Relaxed structures: P63mc CdS(10-10) on Pmn21 Cu2HgSiSe4(010)

2 cells of CdS(10-10) on 1 of Cu2HgSiSe4(010), with [0001] along [001]; the film is strained by −2.8% and −3.6% in the plane and +3.8% along its normal. The learned potential PET-MAD placed the film on the substrate, for up to three pairs of terminations. DFT then relaxed up to 6 Å on each side of the interface, with the rest of the substrate held and the rest of the film rigid, and the same atoms of each slab alone.

The strained slab of P63mc CdS(10-10) alone (24 Cd and 24 S atoms), relaxed in r2SCAN+rVV10:
48
Lattice="6.5741 0 0 0 8.0027 0 0 0 33.6" pbc="T T F"
S 0.554 2.01 6.614
S 0.555 6.013 6.61
Cd 2.79 2.013 7.457
Cd 2.793 6.014 7.455
Cd 6.546 0.01 7.991
Cd 6.547 4.012 7.991
S 4.004 0.012 8.24
S 4.005 4.015 8.24
S 0.704 0.005 10.479
S 0.706 4.005 10.479
Cd 3.216 0.012 10.646
Cd 3.217 4.013 10.646
Cd 0.006 2.002 11.849
Cd 0.006 6.003 11.849
S 4.055 2.014 11.888
S 4.055 6.015 11.888
S 0.771 2.01 14.254
Cd 3.295 2.007 14.294
S 0.771 6.011 14.254
Cd 3.295 6.008 14.294
Cd 0.006 0.001 15.577
S 4.055 0.013 15.616
Cd 0.006 4.003 15.577
S 4.055 4.015 15.616
S 0.771 0.009 17.983
Cd 3.295 0.006 18.023
S 0.771 4.011 17.983
Cd 3.295 4.007 18.023
Cd 0.006 2.002 19.305
S 4.055 2.014 19.345
Cd 0.006 6.003 19.305
S 4.055 6.015 19.345
S 0.771 2.01 21.711
S 0.771 6.011 21.711
Cd 3.295 2.007 21.751
Cd 3.295 6.008 21.751
Cd 6.507 0.008 22.953
Cd 6.507 4.009 22.953
S 3.994 0.008 23.12
S 3.994 4.009 23.12
S 0.721 0.009 25.362
S 0.721 4.01 25.362
Cd 3.264 0.009 25.608
Cd 3.264 4.01 25.608
Cd 6.083 2.009 26.143
Cd 6.083 6.01 26.143
S 3.846 2.01 26.99
S 3.846 6.011 26.99
